Relaxed point defects in CuGa5O8 (F-43m)

Each is one defect in a periodic cell, named by the atoms that it adds and removes. Nearby atoms may have rearranged, and its site needn't be the most stable one. Unless it was free, the lattice is the bulk crystal's, which may come from another functional.

One interstitial Fe atom (Cu8FeGa40O64, net moment 4 μB), relaxed in r2SCAN with the lattice free:
113
Lattice="-8.3603 0.0197 8.3348 0.0197 -8.3603 8.3348 16.7117 16.7117 -16.6393" pbc="T T T"
Ga 13.646 13.557 -11.379
Ga 11.188 15.39 -10.842
Ga 14.608 10.43 -10.347
O 11.367 11.337 -9.462
Ga 9.408 11.445 -9.336
Cu 12.531 12.518 -8.355
Cu 8.379 8.391 -8.272
O 11.524 9.303 -7.344
O 9.326 11.553 -7.319
Ga 9.453 13.655 -7.306
Ga 13.564 9.385 -7.23
O 7.206 9.541 -7.151
Ga 7.286 11.488 -7.225
Ga 6.254 6.269 -6.219
Ga 10.425 10.458 -6.239
O 11.371 7.193 -5.331
O 5.337 9.539 -5.282
O 7.211 11.413 -5.279
O 9.518 5.34 -5.187
Ga 9.387 7.341 -5.242
O 7.329 7.407 -5.156
Ga 7.278 9.467 -5.211
Ga 5.266 11.48 -5.211
O 9.325 9.38 -5.13
O 5.178 13.526 -5.13
Cu 12.471 8.293 -4.076
O 11.707 4.951 -3.301
O 9.13 7.529 -3.301
O 7.334 9.398 -3.153
O 5.196 11.536 -3.153
Ga 5.263 5.236 -3.106
Ga 7.212 7.36 -3.082
Ga 3.158 11.414 -3.082
O 9.534 3.096 -2.999
O 7.275 5.356 -2.999
O 5.301 7.182 -3.013
Ga 9.375 9.488 -3.044
Fe 9.58 5.402 -2.877
Ga 6.286 2.108 -2.068
O 5.33 5.316 -1.168
O 1.172 1.183 -1.118
O 3.014 3.088 -1.129
O 7.155 7.208 -1.127
Ga 5.221 7.269 -1.053
Ga 3.067 9.423 -1.053
Ga 3.146 1.184 -0.972
Ga 1.056 3.123 -1.038
Ga 7.263 5.249 -1.001
O 3.166 7.368 -0.961
O 5.218 1.04 -0.938
O 7.359 3.181 -0.947
O 9.209 5.031 -0.881
O 5.112 9.314 -0.945
Cu 8.336 8.372 -0.021
Cu 4.209 4.22 0.063
O 5.213 -0.951 1.034
O 3.228 1.035 1.034
O 0.936 3.205 1.02
O -0.997 5.137 1.02
O 7.371 5.168 1.015
O 5.12 7.366 0.99
O 1.171 -1.124 1.132
Ga 3.128 -1.05 1.092
Ga 5.283 1.105 1.112
Ga 1.027 5.229 1.141
Ga 3.068 7.269 1.068
O 5.359 3.048 1.184
O 2.971 5.316 1.182
O 1.114 7.173 1.182
Ga 2.087 2.095 2.116
Ga 6.276 6.267 2.096
O 3.024 -1.155 3.027
O -1.245 2.957 2.996
Ga 1.072 -1.071 3.075
Ga -1.135 1.016 3.098
Ga 3.159 5.229 3.093
O -0.988 -0.986 3.196
O 0.949 0.984 3.208
O 3.225 3.171 3.179
Cu 0.056 -4.122 4.147
Cu -0.155 4.047 4.073
Cu 4.187 0.008 4.15
O 3.202 -3.208 5.134
O 0.971 -0.976 5.134
O -0.981 0.987 5.138
O -3.215 3.221 5.138
Ga 1.054 1.105 5.229
O 1.144 -5.32 5.343
Ga 3.092 -5.221 5.254
O -1.141 -3.034 5.343
Ga -1.043 -1.086 5.254
O 3 1.143 5.322
O -3.001 -1.153 5.357
O -5.355 1.2 5.357
Ga 2.071 -2.107 6.246
O -3 -2.986 7.216
O -1.094 -1.144 7.206
O 1.134 1.171 7.167
Ga -1.059 -3.102 7.297
O -0.982 -5.16 7.396
O 0.969 -3.209 7.393
Ga -2.998 -1.013 7.363
O -4.951 -0.749 7.521
Ga -1.115 -5.294 9.392
O -1.198 -7.245 9.491
O -3.067 -5.376 9.491
O -5.306 -2.988 9.467
O -7.197 -2.995 11.298
O -3.086 -7.265 11.381
Ga -3.166 -5.293 11.433
Ga -5.253 -3.086 11.41
O -5.168 -5.147 11.531
O -3.198 -3.21 11.543
